Relaxed structures: GaAs/In0.0625Al0.1875Ga0.75As0.8125Sb0.1875 on GaAs(001)

Each layer is strained to the substrate's lattice, and an alloy is one quasirandom cell.

A superlattice of the two layers (Al5As43Ga41In2Sb5), relaxed in r2SCAN:
96
Lattice="7.9917 0 0 0 7.9917 0 0 0 34.5781" pbc="T T T"
Ga 3.987 4.026 0.698
Ga 7.975 7.877 0.747
Ga 4.017 7.967 0.668
Ga 0.012 4.104 0.783
As 5.975 4.037 2.139
As 5.976 7.948 2.141
As 2.018 7.968 2.105
As 2.02 4.022 2.151
Ga 1.999 1.989 3.514
Ga 5.993 1.998 3.508
Ga 2.023 6.005 3.565
Ga 5.968 5.992 3.586
As 3.997 1.994 4.933
As 7.99 1.995 4.926
As 0.004 5.996 4.95
As 3.99 5.997 4.998
Ga 0.002 3.991 6.348
Ga 0 0.004 6.352
Ga 3.995 0.013 6.372
Ga 3.993 3.981 6.367
As 1.992 0.005 7.77
As 5.998 0.004 7.767
As 1.993 3.989 7.77
As 5.997 3.99 7.767
Ga 1.994 1.997 9.179
Ga 5.996 1.995 9.178
Ga 1.996 5.993 9.176
Ga 5.994 5.995 9.173
As 3.994 1.994 10.583
As 7.991 1.994 10.585
As 3.997 5.996 10.588
As 7.989 5.995 10.59
Ga 0.003 0.005 12.002
Ga 3.99 0.003 12.003
Ga 4 3.991 11.99
Ga 7.985 3.988 11.988
As 1.995 0.004 13.427
As 5.994 0.014 13.407
As 1.994 3.988 13.383
As 5.994 3.978 13.406
Ga 1.999 2.022 14.827
Ga 1.985 5.967 14.803
Ga 6 5.994 14.782
Ga 5.991 1.994 14.851
As 4.004 5.972 16.172
As 7.975 5.972 16.217
As 0.01 2.018 16.265
As 3.983 2.012 16.264
Ga 3.938 7.941 17.59
Al 0.074 7.97 17.609
Ga 4.027 4.042 17.665
Al 7.957 4.017 17.693
As 2.009 4.114 19.013
As 2.013 7.859 19.055
As 5.975 4.029 19.171
Sb 5.977 7.982 19.167
In 2.078 2.012 20.485
Ga 5.884 2.096 20.648
Ga 2.01 5.955 20.601
Ga 5.986 5.922 20.731
As 0.043 5.943 22.095
As 3.959 5.961 22.107
As 4.019 2.04 22.181
Sb 7.945 2.03 22.167
Ga 3.929 7.981 23.506
Ga 3.987 4.018 23.617
Ga 0.092 7.878 23.57
Al 0.006 4.105 23.697
As 2.023 7.977 25.045
As 2.015 4.015 25.057
As 5.977 4.021 25.075
Sb 5.989 7.968 25.062
Ga 2.003 2.017 26.464
Ga 2.018 5.981 26.485
Ga 5.993 2.084 26.567
Ga 5.98 5.908 26.581
As 0.036 2.038 27.948
As 0.021 5.957 27.927
As 3.978 5.96 27.929
As 3.964 2.031 27.953
Al 0.077 7.98 29.288
Ga 3.941 7.962 29.291
Al 0.004 4.012 29.414
Ga 3.981 4.028 29.404
As 2.008 7.869 30.746
As 5.976 4.024 30.847
As 2 4.099 30.801
Sb 5.988 0.003 30.855
In 2.081 1.973 32.241
Ga 5.894 2.108 32.339
Ga 2.002 5.993 32.329
Ga 5.989 5.918 32.401
As 0.016 5.974 33.801
As 3.979 5.981 33.796
As 4.053 2.017 33.896
Sb 7.925 2.013 33.891
